Relaxed structures from a DFT study of the aqueous equilibrium [Sb(OH)6]⁻ + H2O2 ⇌ [Sb(HO2)(OH)5]⁻ + H2O; ligand, in any protonation state: peroxide

They can include metastable forms and fragments. Learned potentials proposed many of the starting structures.

A dissolved species (6 H, 7 O and 1 Sb atoms, charge -1, singlet), relaxed in B3LYP-D4 in a continuum of water:
14
pbc="F F F"
Sb 0.128 0.217 0.293
O -1.264 -1.329 0.417
O -1.631 -1.859 -0.885
O -1.184 1.402 -0.67
O 1.479 -0.862 1.313
O -0.504 0.762 2.116
O 0.727 -0.717 -1.416
O 1.377 1.765 0.057
H -0.799 -1.726 -1.402
H -1.997 0.905 -0.858
H 2.018 -1.376 0.69
H -1.263 1.361 2.026
H 0.69 -0.104 -2.169
H 2.223 1.561 0.487

A dissolved species (6 H, 7 O and 1 Sb atoms, charge -1, singlet), relaxed in B3LYP-D4 in a continuum of water:
14
pbc="F F F"
Sb -0.306 0.269 -0.168
O -0.754 -1.645 0.526
O 0.438 -2.418 0.826
O -2.138 0.791 0.456
O -1.226 -0.101 -1.905
O 0.577 0.756 1.582
O 0.179 2.095 -0.835
O 1.377 -0.608 -0.908
H 1.074 -2.082 0.148
H -2.109 0.997 1.404
H -0.586 -0.457 -2.543
H 0.63 -0.026 2.155
H 0.674 2.577 -0.153
H 2.169 -0.148 -0.585

A dissolved species (6 H, 7 O and 1 Sb atoms, charge -1, singlet), relaxed in B3LYP-D4 in a continuum of water:
14
pbc="F F F"
Sb 0.011 0.358 0.175
O -1.468 -1.105 0.308
O -1.208 -2.278 -0.514
O -1.186 1.501 -0.958
O 1.266 -0.711 1.329
O -0.84 1.12 1.821
O 0.699 -0.685 -1.435
O 1.314 1.86 -0.052
H -0.502 -1.95 -1.128
H -2.028 1.039 -1.1
H 1.869 -1.23 0.772
H -0.542 0.637 2.609
H 0.48 -0.204 -2.25
H 2.134 1.649 0.423

A dissolved species (6 H, 7 O and 1 Sb atoms, charge -1, singlet), relaxed in B3LYP-D4 in a continuum of water:
14
pbc="F F F"
Sb -0.054 -0.236 -0.243
O -1.035 1.57 0.09
O -0.07 2.631 0.272
O 1.243 0.659 -1.485
O 1.171 0.261 1.297
O -1.428 -0.989 1.032
O -1.236 -0.591 -1.829
O 0.836 -2.007 -0.546
H 0.448 2.322 1.043
H 1.219 1.617 -1.32
H 0.781 -0.064 2.125
H -1.395 -1.96 0.998
H -2.025 -1.08 -1.543
H 1.544 -2.132 0.108

A dissolved species with 12 outer waters (30 H, 19 O and 1 Sb atoms, charge -1, singlet), relaxed in B3LYP-D4 in a continuum of water:
50
pbc="F F F"
Sb 0.017 0.1 -0.743
O -0.97 1.849 -0.232
O -0.435 2.457 0.963
O 0.89 0.988 -2.315
O 1.532 0.631 0.514
O -0.916 -0.807 0.81
O -1.501 -0.268 -1.987
O 0.957 -1.624 -1.15
H -1.216 2.406 1.595
H 1.358 1.825 -2.067
H 1.197 1.383 1.041
H -0.807 -1.777 0.758
H -2.278 -0.699 -1.545
H 1.806 -1.459 -1.613
O -0.13 -3.642 0.283
H 0.337 -3.648 1.154
H 0.385 -3.026 -0.291
O 2.427 3.22 -1.77
H 3.097 2.69 -1.289
H 1.962 3.749 -1.08
O 2.615 -1.209 2.191
H 2.834 -0.707 2.99
H 2.178 -0.553 1.588
O 3.954 1.198 -0.525
H 3.101 0.966 -0.073
H 4.625 1.228 0.173
O -2.806 -3.895 -0.115
H -1.829 -3.819 0.03
H -2.912 -4.617 -0.752
O 3.177 -0.534 -2.647
H 3.685 -0.079 -1.946
H 2.385 0.048 -2.735
O 1.153 -3.451 2.704
H 1.799 -4.153 2.87
H 1.694 -2.634 2.547
O -3.762 -1.44 -0.938
H -3.448 -2.34 -0.681
H -3.824 -0.961 -0.085
O -3.363 -0.142 1.557
H -2.431 -0.42 1.316
H -3.638 -0.744 2.266
O 0.937 4.65 0.074
H 0.399 3.924 0.469
H 1.443 5.019 0.813
O -2.418 1.827 -3.467
H -3.231 1.498 -3.878
H -2.087 1.067 -2.925
O -2.591 2.295 2.486
H -2.951 1.408 2.223
H -2.399 2.222 3.433
